Relaxed surfaces of SbSe2 (Cmc21)

Miller indices refer to the conventional cell with roughly a = 4.1 Å, b = 16.3 Å, c = 9.9 Å. A slab's termination, or an adsorbate's site, needn't be the most stable one. Unless it was free, the lattice is the bulk crystal's, which may come from another functional.

A (130) slab (16 Sb and 32 Se atoms), relaxed in r2SCAN+rVV10:
48
Lattice="10.1653 0 0 0 10.022 0 0 0 26.3746" pbc="T T F"
Se 4.661 0.807 7.148
Se 1.345 1.568 7.066
Sb 9.019 0.952 7.716
Sb 2.533 9.506 7.919
Se 9.51 4.428 8.194
Se 9.662 8.511 8.212
Se 6.201 3.501 8.279
Se 6.236 9.465 8.252
Sb 3.71 4.086 8.906
Sb 7.356 5.633 9.155
Se 4.349 6.516 9.492
Se 0.837 5.643 9.562
Se 9.163 1.447 10.3
Se 2.386 0.524 10.383
Sb 6.264 0.653 10.653
Sb 9.877 8.993 10.853
Se 3.79 3.479 11.489
Se 7.276 4.429 11.528
Se 7.292 8.44 11.495
Se 4.021 9.354 11.616
Sb 0.849 4.371 11.95
Sb 4.562 5.914 12.135
Se 1.991 6.553 12.724
Se 8.789 5.666 12.869
Se 9.994 0.655 13.506
Se 6.627 1.542 13.651
Sb 4.057 0.903 14.239
Sb 7.77 9.382 14.424
Se 4.598 4.343 14.758
Se 1.342 9.44 14.847
Se 1.326 3.429 14.88
Se 4.828 8.49 14.885
Sb 8.907 3.982 15.521
Sb 2.354 5.664 15.722
Se 6.233 5.535 15.991
Se 9.621 6.458 16.075
Se 7.782 0.632 16.813
Se 4.269 1.505 16.883
Sb 1.262 0.622 17.22
Sb 4.908 9.097 17.469
Se 2.382 4.454 18.123
Se 2.417 8.512 18.096
Se 9.122 3.5 18.163
Se 9.274 9.439 18.181
Sb 6.085 4.495 18.456
Sb 9.765 5.963 18.658
Se 3.957 5.818 19.226
Se 7.273 6.579 19.308

A (001) slab (8 Sb and 16 Se atoms), relaxed in r2SCAN+rVV10 with the first 12 atoms held:
24
Lattice="4.0587 0 0 2.0294 8.1405 0 0 0 32.3601" pbc="T T F"
Se 2.029 2.657 12.151
Sb 4.059 0.762 12.906
Se 4.059 5.358 13.08
Se 4.059 7.384 14.312
Sb 2.029 3.863 14.467
Se 4.059 1.957 15.198
Se 4.059 5.483 17.162
Sb 2.029 7.378 17.917
Se 2.029 2.782 18.091
Se 2.029 0.757 19.323
Sb 4.059 4.277 19.478
Se 2.029 6.184 20.209
Se 4.053 5.455 7.08
Se 2.024 2.602 7.947
Sb 2.024 7.291 7.956
Sb 4.053 4.138 9.315
Se 2.023 0.688 9.355
Se 2.024 6.017 10.178
Se 2.035 2.55 22.192
Sb 4.064 0.646 23.037
Se 4.063 5.313 23.07
Sb 2.035 3.807 24.443
Se 4.064 7.267 24.416
Se 4.064 1.934 25.273

A (132) slab (16 Sb and 32 Se atoms), relaxed in r2SCAN+rVV10 with the first 16 atoms held:
48
Lattice="10.1653 0 0 4.8616 11.9456 0 0 0 25.1304" pbc="T T F"
Sb 11.16 5.909 10.578
Se 3.737 6.785 10.57
Sb 8.345 9.948 10.689
Sb 12.044 11.132 11.734
Se 5.913 10.739 12.055
Se 9.301 11.482 12.537
Sb 2.262 2.704 12.65
Se 8.647 7.813 12.594
Se 9.695 1.803 12.651
Se 4.694 4.273 12.815
Se 12.025 8.597 13.093
Se 6.316 2.579 13.162
Sb 8.729 4.14 13.305
Se 11.471 5.016 13.297
Sb 5.914 8.18 13.416
Sb 9.613 9.363 14.46
Se 13.434 11.32 7.068
Se 4.388 5.168 7.217
Sb 7.388 6.352 7.483
Se 9.535 7.878 7.475
Se 1.913 0.079 7.58
Se 6.099 8.51 7.747
Se 11.022 6.064 7.787
Sb 3.617 7.496 7.943
Sb 10.974 11.596 8.093
Sb 9.878 0.624 8.867
Se 3.347 0.504 9.404
Sb 4.592 4.382 9.831
Se 11.116 9.562 9.839
Se 6.858 1.296 9.872
Se 1.964 3.602 9.867
Se 7.217 5.99 10.117
Se 4.339 10.311 10.349
Se 8.833 4.269 10.383
Se 13.67 9.101 14.72
Sb 9.824 1.058 15.255
Se 6.188 6.097 15.311
Se 6.824 9.755 15.299
Se 2.37 2.552 15.434
Se 7.309 0.047 15.511
Se 3.897 0.79 15.833
Sb 6.083 2.263 15.811
Se 9.695 6.996 15.868
Se 9.053 3.373 15.955
Sb 3.157 6.952 16.333
Sb 6.966 7.743 17.091
Se 11.182 7.885 17.479
Se 4.517 8.102 18.125

A (151) slab (20 Sb and 40 Se atoms), relaxed in r2SCAN+rVV10 with the first 22 atoms held:
60
Lattice="10.8127 0 0 -3.8088 12.4386 0 0 0 26.3501" pbc="T T F"
Se 2.568 0.591 11.31
Se 3.008 6.262 11.72
Sb 3.092 3.385 11.751
Se 6.451 5.121 11.824
Sb 8.498 3.114 12.064
Se 6.351 1.667 12.407
Se 9.937 0.651 12.454
Se -0.578 6.361 12.732
Sb -0.64 9.238 12.716
Sb 4.004 11.658 12.794
Se 6.069 9.64 13.057
Se -0.099 12.053 13.144
Se 1.044 3.435 13.772
Sb 1.569 6.229 14.213
Se 1.484 9.107 14.182
Se 4.927 7.965 14.286
Sb 6.975 5.958 14.526
Se 8.414 3.496 14.916
Se 4.828 4.511 14.869
Se -2.102 9.206 15.194
Sb -2.164 12.082 15.178
Sb 6.289 2.064 15.256
Se 5.773 8.537 7.474
Se 2.456 0.692 7.616
Se -1.461 7.362 7.601
Sb -2.644 9.691 7.596
Sb 2.34 3.771 7.982
Se 2.553 6.451 7.995
Sb 7.295 5.901 8.12
Se 9.219 4.005 8.163
Se 0.268 10.234 8.662
Sb 4.326 0.457 9.231
Se 8.029 2.326 9.346
Se 4.514 3.469 9.323
Sb 10.017 0.369 9.767
Se 4.098 11.305 9.81
Sb 0.981 6.535 10.067
Sb 5.384 8.884 10.088
Se 7.676 10.179 10.144
Se 0.94 3.492 10.256
Se 7.612 6.767 10.605
Se 1.335 9.251 10.551
Se 8.366 0.07 15.412
Se 2.365 2.442 15.504
Se -0.387 6.209 16.341
Se 3.473 10.811 16.637
Se 0.002 11.927 16.609
Sb 0.014 8.916 16.726
Sb 5.441 8.985 16.716
Se 6.959 6.399 17.299
Sb 4.682 5.265 17.497
Se 3.415 7.596 17.487
Sb 0.757 2.761 17.613
Se -3.536 12.133 17.615
Se 6.461 2.781 18.014
Se 1.109 5.365 17.985
Se -1.535 9.018 18.941
Sb -1.387 11.542 18.901
Se 4.746 1.655 19.154
Se 2.724 2.85 19.435

A (131) slab (16 Sb and 32 Se atoms), relaxed in r2SCAN+rVV10 with the first 22 atoms held:
48
Lattice="10.1653 0 0 2.4308 10.5359 0 0 0 25.6422" pbc="T T F"
Se 9.595 1.204 10.511
Sb 3.483 0.884 10.931
Se 4.694 7.491 11.362
Sb 7.182 2.298 11.634
Sb 2.262 5.933 11.608
Se 11.471 8.334 11.635
Se 9.695 5.063 11.842
Sb 8.729 7.49 11.869
Se 1.051 2.001 12.045
Se 6.316 5.945 12.136
Se 4.44 2.844 12.319
Se 6.216 9.851 13.324
Se 7.164 0.201 13.603
Sb 3.483 10.418 14.023
Se 2.264 6.488 14.454
Sb 4.751 1.295 14.725
Sb 9.997 4.93 14.7
Se 9.04 7.331 14.727
Se 7.264 4.061 14.934
Sb 6.298 6.487 14.961
Se 8.786 0.999 15.137
Se 3.886 4.942 15.227
Se 8.565 1.322 7.064
Se 1.865 2.118 7.432
Sb 6.108 1.777 7.994
Se 7.063 8.592 8.436
Sb 9.824 3.021 8.512
Se 3.681 9.332 8.468
Sb 4.867 7.107 8.708
Se 1.953 6.01 8.827
Sb 11.335 8.449 8.925
Se 3.348 2.959 9.061
Se 8.649 6.975 9.117
Se 6.822 3.827 9.302
Se 6.245 0.283 10.24
Se 1.949 1.884 15.434
Se 3.847 8.888 16.356
Se 7.233 9.839 16.664
Sb 11.014 9.671 17.096
Se 10.107 5.479 17.449
Sb 7.38 3.952 17.644
Sb 2.133 0.437 17.688
Se 6.645 6.394 17.731
Sb 3.687 5.368 17.867
Se 6.424 0.208 18.124
Se 4.863 3.11 18.089
Se 1.515 3.921 18.275
Se 9.783 0.798 18.588

A (113) slab (20 Sb and 40 Se atoms), relaxed in r2SCAN+rVV10 with the first 26 atoms held:
60
Lattice="8.3897 0 0 2.9453 15.4928 0 0 0 28.5307" pbc="T T F"
Se 5.199 8.35 11.65
Sb 5.686 0.119 11.834
Se 2.087 6.746 11.793
Se 7.651 2.25 11.87
Se 6.302 13.971 12.235
Se 10.288 10.348 12.733
Se 7.164 8.774 12.907
Sb 8.148 6.082 13.346
Se 4.528 1.822 13.395
Sb 3.258 8.022 13.748
Sb 2.187 0.199 13.813
Se 3.191 13.569 13.795
Se 4.217 5.347 14.198
Se 1.105 3.743 14.34
Sb 7.65 12.608 14.381
Se 9.615 14.739 14.417
Se 5.321 10.968 14.783
Se 9.306 7.345 15.281
Se 6.183 5.77 15.454
Sb 7.166 3.079 15.893
Se 6.491 14.311 15.942
Sb 2.276 5.019 16.296
Se 2.209 10.565 16.342
Sb 4.15 12.689 16.36
Se 3.235 2.344 16.745
Se 8.513 0.739 16.888
Se 5.492 4.491 7.131
Sb 10.044 11.949 8.532
Se 2.186 4.1 8.665
Sb 4.196 5.87 8.77
Se 6.219 11.083 9.041
Se 3.061 9.807 9.141
Sb 6.83 3.238 9.175
Se 8.661 5.229 9.505
Se 4.411 1.41 9.674
Se 3.018 13.408 10.012
Se 8.089 11.721 10.354
Se 5.574 4.859 10.788
Sb 9.087 9.035 10.918
Sb 4.383 11.158 11.006
Se 1.198 1.082 11.169
Sb 3.145 3.025 11.216
Sb 6.695 9.739 16.965
Se 8.638 11.719 16.992
Se 4.296 7.919 17.457
Se 8.317 4.359 17.832
Se 5.204 2.864 17.992
Se 5.459 11.365 18.499
Sb 5.992 0.023 18.614
Sb 1.339 2.059 18.704
Se 9.597 7.57 18.874
Sb 3.003 9.591 19.03
Se 5.26 14.887 19.289
Sb 5.683 6.98 19.523
Se 7.675 8.783 19.54
Se 10.336 13.222 19.491
Se 7.337 1.292 20.486
Se 4.184 0.05 20.592
Se 4.368 8.356 21.121
Sb 3.288 14.623 21.067

A (151) slab (20 Sb and 40 Se atoms), relaxed in r2SCAN+rVV10 with the first 22 atoms held:
60
Lattice="10.8127 0 0 -3.8088 12.4386 0 0 0 27.0179" pbc="T T F"
Se 3.404 10.81 11.172
Sb 5.451 8.803 11.412
Se 6.89 6.34 11.802
Se 3.304 7.356 11.755
Sb 0.121 2.488 12.064
Sb 4.766 4.908 12.142
Se -3.625 12.05 12.08
Se 6.831 2.891 12.405
Se 0.663 5.304 12.492
Se -2.003 9.124 13.12
Se 2.246 2.357 13.53
Se 5.689 1.215 13.634
Sb -1.478 11.918 13.561
Sb 3.928 11.647 13.874
Se 1.781 10.2 14.217
Se 5.367 9.185 14.264
Se 9.473 2.456 14.542
Sb -1.402 5.332 14.526
Sb 3.242 7.752 14.604
Se 5.308 5.735 14.867
Se -0.86 8.148 14.954
Se -3.526 11.968 15.582
Se -0.994 6.336 7.199
Se 6.589 9.099 7.218
Sb -1.399 8.918 7.381
Se 0.837 3.417 8.108
Se 1.189 9.166 8.456
Sb 1.175 6.052 8.608
Se 5.055 8.095 8.709
Sb 6.855 5.817 9.125
Se 8.308 3.469 9.173
Se 4.677 4.477 9.393
Se -2.191 9.166 9.849
Sb -2.339 12.152 9.753
Sb 6.402 2.005 9.913
Se 2.035 2.504 9.932
Se 8.352 0.137 10.071
Se -0.497 6.28 10.683
Sb 0.253 9.217 10.86
Se -0.086 12.029 10.985
Se 0.786 5.292 15.954
Sb 0.746 2.254 16.112
Se 4.164 4.102 16.12
Sb 6.322 2.04 16.628
Se 3.995 0.759 16.702
Sb 8.056 8.304 16.833
Se 3.795 12.021 16.833
Sb 1.702 10.527 16.9
Se 8.114 5.159 17.007
Se -2.154 10.835 17.157
Se 3.676 8.561 17.309
Se 9.96 2.327 18.272
Sb -0.456 5.434 18.295
Se -0.891 8.103 18.547
Sb 4.673 4.989 18.569
Se 2.625 6.905 18.623
Se 6.056 2.499 19.204
Sb 3.44 1.303 19.296
Se 2.567 3.702 19.308
Se 0.676 0.905 19.398
